Relaxed point defects in CdCuPS4 (I-4)

Each is one defect in a periodic cell, named by the atoms that it adds and removes. Nearby atoms may have rearranged, and its site needn't be the most stable one. Unless it was free, the lattice is the bulk crystal's, which may come from another functional.

One Cu vacancy (Cd8Cu7P8S32, charge -1), relaxed in r2SCAN:
55
Lattice="-11.4914 0 0 0 -11.4914 0 -5.7457 -5.7457 9.2862" pbc="T T T"
Cu -2.865 -8.623 0.009
Cd -11.501 -11.485 0.059
S -4.378 -9.761 1.298
S -10.142 -9.721 1.29
S -7.09 -7.48 1.259
S -1.368 -7.467 1.287
S -10.121 -4.023 1.295
S -4.406 -4.017 1.276
S -1.362 -1.77 1.27
S -7.115 -1.733 1.274
P -5.749 -8.617 2.324
P -11.487 -2.896 2.346
P -5.75 -2.867 2.322
P -11.508 -8.595 2.361
S -10.315 -7.201 3.312
S -12.663 -4.286 3.328
S -4.6 -13.009 3.353
S -6.886 -9.968 3.367
S -4.601 -7.263 3.362
S -6.885 -4.222 3.373
S -10.509 -13.037 3.467
S -12.476 -9.959 3.481
Cd -8.642 -14.295 4.607
Cu -5.748 -11.499 4.641
Cd -2.853 -8.686 4.604
Cu -11.495 -5.756 4.639
Cu -5.748 -5.752 4.641
Cd -14.297 -14.336 4.669
Cd -8.686 -8.632 4.672
S -13.036 -12.479 5.822
S -9.951 -10.506 5.794
S -13.016 -6.893 5.93
S -7.268 -6.887 5.926
S -9.969 -4.607 5.909
S -4.222 -4.602 5.904
S -7.205 -12.668 5.971
S -4.293 -10.315 5.954
P -14.397 -11.498 6.929
P -8.6 -11.479 6.924
P -14.364 -5.74 6.958
P -8.623 -5.741 6.962
S -13.22 -15.86 7.986
S -7.478 -15.882 8.009
S -15.514 -12.856 8.005
S -9.718 -12.847 8.006
S -13.264 -10.132 7.994
S -7.467 -10.117 7.977
S -15.505 -7.081 8.019
S -9.754 -7.11 8.007
Cd -11.496 -11.488 9.214
Cd -11.495 -17.23 9.282
Cu -14.368 -14.364 9.279
Cd -5.753 -11.483 9.284
Cu -14.379 -8.62 9.283
Cu -8.623 -8.643 9.278
